Relaxed crystal structures

FeS (P321), relaxed in HSE06:
{"group": "P321", "cell": {"a": 6.154, "c": 5.919}, "sites": [["Fe", "6g", 0.3327, 0.0063, 0.2504], ["S", "1a", 0, 0, 0], ["S", "2d", "1/3", "2/3", 0.0106], ["S", "3f", 0.6679, 0, 0.5]]}

FeS (P4/nmm), relaxed in HSE06:
{"group": "P4/nmm", "origin": 1, "cell": {"a": 3.904, "c": 5.862}, "sites": [["Fe", "2a", 0, 0, 0], ["S", "2c", 0, 0.5, 0.2191]]}

Cu2FeSnS4 (Pmn21), relaxed in r2SCAN:
{"group": "Pmn2_1", "cell": {"a": 7.674, "b": 6.543, "c": 6.3}, "sites": [["Cu", "4b", 0.2488, 0.3312, 0], ["Fe", "2a", 0, 0.8289, -0.0041], ["Sn", "2a", 0, 0.1658, 0.4975], ["S", "4b", 0.2598, 0.3423, 0.3641], ["S", "2a", 0, 0.8139, 0.3656], ["S", "2a", 0, 0.1663, 0.8882]]}
